Relaxed surfaces of BeNiF6 (R-3)

Miller indices refer to the conventional cell with roughly a = 4.5 Å, c = 12.3 Å. A slab's termination, or an adsorbate's site, needn't be the most stable one. Unless it was free, the lattice is the bulk crystal's, which may come from another functional.

A (10-14) slab (5 Be, 30 F and 5 Ni atoms), relaxed in r2SCAN+rVV10:
40
Lattice="4.5354 0 0 0 6.6159 0 0 0 26.6561" pbc="T T F"
F 3.626 3.549 6.942
F 1.375 4.086 7.519
F 0.334 1.873 8.277
Ni 4.495 3.727 8.403
F 4.084 5.566 8.363
Be 0.103 0.38 8.896
F 1.535 6.551 9.35
F 3.033 3.247 9.412
F 0.826 3.992 10.008
F 3.741 0.788 10.103
Be 2.195 3.539 10.772
F 1.62 1.859 10.908
F 2.908 5.174 10.926
Ni 2.284 0.213 10.961
F 3.685 3.008 11.795
F 0.826 6.279 11.793
F 1.439 3.814 12.41
F 3.085 0.522 12.498
Be 0 0 13.328
F 0.581 1.612 13.333
Ni 0 3.308 13.328
F 3.954 5.004 13.323
F 3.096 2.802 14.246
F 1.45 6.094 14.158
F 3.709 0.337 14.863
F 0.85 3.608 14.861
F 1.628 1.442 15.73
F 2.915 4.757 15.748
Ni 2.251 6.403 15.695
Be 2.341 3.076 15.884
F 3.709 2.624 16.648
F 0.795 5.828 16.553
F 1.502 3.369 17.244
F 3 0.064 17.306
Be 4.433 6.236 17.76
F 0.452 1.05 18.294
Ni 0.04 2.888 18.253
F 4.202 4.743 18.379
F 3.16 2.53 19.137
F 0.91 3.067 19.715

A (11-20) slab (5 Be, 30 F and 5 Ni atoms), relaxed in r2SCAN+rVV10:
40
Lattice="4.8167 0 0 0.5463 6.5933 0 0 0 25.9444" pbc="T T F"
F 4.111 3.145 6.829
F 1.67 3.02 7.381
F 5.196 5.138 7.86
Ni 5.046 3.316 8.25
F 4.85 1.45 8.5
Be 0.65 6.461 8.767
F 3.539 3.694 9.242
F 2.127 6.169 9.21
F 1.175 3.618 9.803
F 4.511 6.121 9.955
F 2.615 1.64 10.066
Be 2.607 3.308 10.52
Ni 2.433 0.006 10.736
F 2.772 4.944 11.311
F 0.913 0.463 11.501
F 4.154 2.872 11.527
F 1.773 2.892 12.098
F 3.332 0.463 12.184
F 5.211 4.99 12.396
Be 0 0 12.972
Ni 0.273 3.297 12.972
F 0.152 1.603 13.548
F 3.59 3.701 13.846
F 2.031 6.13 13.76
F 1.209 3.721 14.418
F 4.45 6.13 14.444
F 2.591 1.649 14.633
Ni 2.93 6.588 15.209
Be 2.756 3.285 15.424
F 2.748 4.953 15.878
F 0.852 0.472 15.99
F 4.187 2.976 16.141
F 3.236 0.425 16.734
F 1.824 2.899 16.702
Be 4.713 0.132 17.178
F 0.513 5.143 17.444
Ni 0.317 3.277 17.694
F 0.167 1.455 18.085
F 3.693 3.573 18.563
F 1.252 3.448 19.115

A (11-26) slab (7 Be, 42 F and 7 Ni atoms), relaxed in r2SCAN+rVV10:
56
Lattice="6.6159 0 0 -3.1091 7.214 0 0 0 23.7616" pbc="T T F"
F 3.816 5.608 5.427
F 1.837 5.878 6.896
Ni 3.703 5.696 7.111
F 4.064 1.869 7.204
F -1.111 5.361 7.191
F 0.379 0.198 7.259
F 0.123 2.214 7.654
Be 0.437 5.827 7.7
F 0.048 7.124 8.42
F 2.137 2.161 8.63
F 0.825 4.656 8.648
Ni 3.742 1.571 8.869
F 3.457 5.507 8.914
F 5.383 0.88 9.143
Be 0.157 1.667 9.06
F 4.273 3.223 9.226
F 0.927 0.573 10.136
F 0.025 2.832 10.156
Be 3.859 4.603 10.235
F -1.088 5.094 10.15
Ni 0.577 4.503 10.417
F 3.406 1.256 10.641
F 2.267 3.962 10.571
F 1.103 6.165 10.66
F 3.563 5.828 11.432
F 4.403 3.432 11.633
F 5.551 0.848 11.675
Ni 0.597 0.257 11.881
Be 3.905 0.257 11.881
F 0.297 4.297 12.128
F -0.851 6.88 12.086
F 1.137 1.9 12.33
F 3.597 1.563 13.101
F 1.294 6.472 13.12
F 2.433 3.767 13.191
Ni 4.123 3.225 13.344
Be 0.841 3.125 13.526
F -0.828 2.634 13.611
F -1.941 4.896 13.606
F -2.843 7.155 13.626
F 0.427 4.505 14.535
F -0.683 6.848 14.618
Be -2.073 6.061 14.702
F 1.242 2.221 14.847
Ni 0.958 6.157 14.893
F 3.875 3.072 15.114
F 2.563 5.567 15.131
F 4.652 0.604 15.342
Be 4.263 1.901 16.061
F -2.039 5.514 16.108
F 0.814 0.316 16.503
F -0.805 2.367 16.571
F 0.636 5.859 16.557
Ni 0.997 2.033 16.651
F 2.863 1.85 16.866
F 0.884 2.12 18.335

A (2-1-16) slab (7 Be, 42 F and 7 Ni atoms), relaxed in r2SCAN+rVV10 with the first 24 atoms held:
56
Lattice="6.6159 0 0 -3.1091 7.214 0 0 0 25.687" pbc="T T F"
F 0.509 1.632 10.996
F -1.475 6.64 11.139
F -0.322 4.003 11.152
Be 0 0 11.335
Ni 3.308 0 11.335
F 4.982 0.574 11.53
F 3.829 3.211 11.517
F 2.998 5.582 11.673
F 0.509 5.909 12.505
F 1.634 3.703 12.648
F 2.787 1.066 12.661
Be 0 4.277 12.844
Ni 3.308 4.277 12.844
F 0.322 0.274 13.026
F -1.634 4.851 13.039
F -0.509 2.645 13.182
F 3.618 2.972 14.014
F 4.744 0.766 14.157
F 2.787 5.343 14.17
Ni -0.199 1.34 14.352
Be 3.109 1.34 14.352
F 1.475 1.914 14.548
F 0.322 4.551 14.535
F -0.509 6.922 14.691
F 3.91 4.867 6.824
F 6.535 0.008 7.145
F 1.787 5.597 7.948
Ni 3.607 5.874 8.175
F -1.169 6.283 8.269
F 0.686 1.846 8.516
F -0.125 4.134 8.567
Be 0.261 5.621 8.612
F 3.893 4.401 9.272
F 5.097 2.331 9.589
F 3.237 6.882 9.67
Ni 0.191 2.869 9.796
F 1.873 3.456 9.915
Be 3.56 3.011 9.979
F 0.723 6.148 10.008
F 3.014 1.304 10.122
F 0.095 0.036 15.565
F -0.723 2.406 15.679
Be 3.056 5.542 15.708
F -1.873 5.098 15.772
Ni -0.191 5.685 15.891
F 3.379 1.672 16.018
F 1.519 6.223 16.098
F 2.723 4.153 16.415
Be -0.261 2.933 17.075
F 0.125 4.42 17.12
F -0.686 6.708 17.171
F 1.169 2.271 17.418
Ni 3.009 2.68 17.512
F 4.829 2.957 17.739
F 3.19 1.332 18.542
F 2.706 3.687 18.863

A (11-26) slab (7 Be, 42 F and 7 Ni atoms), relaxed in r2SCAN+rVV10 with the first 24 atoms held:
56
Lattice="6.6159 0 0 -3.1091 7.214 0 0 0 26.4935" pbc="T T F"
F 3.583 5.808 11.374
F 5.539 0.826 11.53
F 4.413 3.475 11.517
Ni 0.597 0.257 11.738
Be 3.905 0.257 11.738
F -0.839 6.902 11.946
F 0.286 4.253 11.959
F 1.117 1.92 12.102
F 3.583 1.531 12.883
F 2.43 3.763 13.039
F 1.304 6.412 13.026
Be 0.795 3.194 13.247
Ni 4.103 3.194 13.247
F -0.839 2.625 13.454
F -2.823 7.19 13.468
F -1.992 4.857 13.611
F 0.474 4.469 14.392
F 1.304 2.135 14.535
F -0.679 6.7 14.548
Be -2.314 6.131 14.756
Ni 0.994 6.131 14.756
F 3.793 2.913 14.977
F 2.668 5.562 14.963
F 4.624 0.58 15.12
F 3.845 2.174 6.955
F 3.387 0.097 8.182
F 1.864 2.054 8.428
F 0.864 4.854 8.535
F 5.535 1.329 8.567
Ni 3.696 1.722 8.597
Be 0.426 1.722 9.083
F 4.089 3.497 9.055
F 0.011 2.952 9.904
F 0.852 0.499 9.98
F -1.123 5.185 10.01
Ni 0.592 4.611 10.214
Be 4.07 4.442 10.33
F 3.479 1.325 10.393
F 2.245 4.047 10.396
F 1.123 6.249 10.572
F 0.468 0.139 15.921
F -0.654 2.342 16.098
F -1.889 5.063 16.101
Be 4.137 1.946 16.163
Ni 0.999 1.777 16.279
F 2.714 1.203 16.484
F 0.739 5.889 16.514
F 1.58 3.436 16.589
F 4.118 2.891 17.438
Be 1.164 4.666 17.411
Ni 4.51 4.666 17.896
F 2.672 5.06 17.927
F 0.727 1.534 17.959
F -0.273 4.335 18.066
F -1.796 6.291 18.312
F 4.361 4.215 19.539

A (0001) slab (6 Be, 36 F and 6 Ni atoms), relaxed in r2SCAN+rVV10:
48
Lattice="4.5354 0 0 0 7.8555 0 0 0 26.1084" pbc="T T F"
F 3.957 3.592 7.727
F 3.729 1.096 7.886
F 1.673 2.615 7.878
F 1.534 5.119 7.868
F 1.36 7.826 7.95
F 3.829 6.532 7.968
Be 0.847 3.91 8.192
Be 3.102 2.491 8.289
Ni 4.516 7.746 8.935
F 3.114 2.516 9.914
F 0.684 3.836 9.904
F 0.759 1.304 9.977
F 0.758 6.486 10.005
F 2.989 7.812 10.041
F 3.005 5.34 10.078
Ni 0.001 2.596 11.004
Ni 2.266 6.519 11.071
F 1.453 2.723 12.027
F 3.729 3.817 12.02
F 3.883 1.304 12.061
F 1.612 5.207 12.086
F 3.708 6.596 12.08
F 1.392 7.754 12.089
Be 0 0 13.054
Be 2.268 3.928 13.054
F 3.143 0.101 14.02
F 0.828 1.259 14.028
F 2.924 2.649 14.022
F 0.652 6.551 14.047
F 0.806 4.039 14.089
F 3.083 5.132 14.081
Ni 2.269 1.336 15.038
Ni 4.535 5.26 15.104
F 1.531 2.516 16.03
F 1.547 0.044 16.067
F 3.777 1.37 16.103
F 3.776 6.551 16.131
F 3.851 4.019 16.205
F 1.421 5.339 16.195
Ni 0.019 0.109 17.173
Be 1.433 5.365 17.819
Be 3.688 3.946 17.916
F 0.706 1.324 18.14
F 3.175 0.029 18.159
F 3.001 2.736 18.241
F 2.862 5.241 18.23
F 0.806 6.759 18.222
F 0.578 4.264 18.382

A (0001) slab (10 Be, 60 F and 10 Ni atoms), relaxed in r2SCAN+rVV10 with the first 30 atoms held:
80
Lattice="4.5354 0 0 0 7.8555 0 0 0 34.194" pbc="T T F"
F 3.109 0.124 14.048
F 0.821 1.174 14.048
F 2.874 2.63 14.048
F 0.841 4.052 14.048
F 3.089 5.101 14.048
F 0.606 6.558 14.048
Ni 2.268 1.309 15.076
Ni 0 5.237 15.076
F 3.715 1.445 16.103
F 1.427 2.494 16.103
F 3.929 3.916 16.103
F 1.447 5.373 16.103
F 3.695 6.422 16.103
F 1.662 7.844 16.103
Be 0 2.618 17.097
Be 2.268 6.546 17.097
F 0.606 1.321 18.091
F 3.109 2.743 18.091
F 0.821 3.792 18.091
F 2.874 5.249 18.091
F 0.841 6.67 18.091
F 3.089 7.72 18.091
Ni 0 0 19.118
Ni 2.268 3.928 19.118
F 1.447 0.136 20.146
F 3.695 1.185 20.146
F 1.662 2.607 20.146
F 3.715 4.063 20.146
F 1.427 5.113 20.146
F 3.929 6.535 20.146
F 3.964 3.581 7.725
F 3.742 1.086 7.879
F 1.681 2.6 7.874
F 1.546 5.104 7.875
F 1.374 7.814 7.941
F 3.84 6.522 7.96
Be 0.855 3.894 8.189
Be 3.111 2.478 8.285
Ni 4.529 7.735 8.927
F 3.12 2.502 9.91
F 0.69 3.821 9.903
F 0.767 1.29 9.973
F 0.77 6.477 9.997
F 3.004 7.804 10.034
F 3.024 5.333 10.079
Ni 0.006 2.581 11.001
Ni 2.28 6.514 11.062
F 1.455 2.705 12.025
F 3.731 3.794 12.02
F 3.893 1.289 12.069
F 1.612 5.206 12.068
F 3.701 6.603 12.092
F 1.408 7.751 12.078
Be 0.069 0.044 13.053
Be 2.255 3.929 13.056
Be 2.281 1.308 21.138
Be 4.467 5.193 21.141
F 2.923 0.031 22.126
F 0.643 3.948 22.125
F 3.127 5.341 22.116
F 0.835 6.49 22.102
F 0.804 1.443 22.174
F 3.08 2.532 22.169
Ni 2.255 6.579 23.132
Ni 4.53 2.656 23.192
F 1.511 7.76 24.115
F 3.768 3.947 24.221
F 1.531 5.289 24.16
F 3.765 6.615 24.197
F 3.846 1.416 24.291
F 1.415 2.735 24.284
Ni 0.007 5.357 25.267
Be 1.425 2.759 25.909
Be 3.68 1.343 26.005
F 0.695 6.571 26.234
F 2.99 0.133 26.319
F 2.855 2.637 26.32
F 0.793 4.151 26.315
F 3.162 5.279 26.252
F 0.571 1.656 26.469
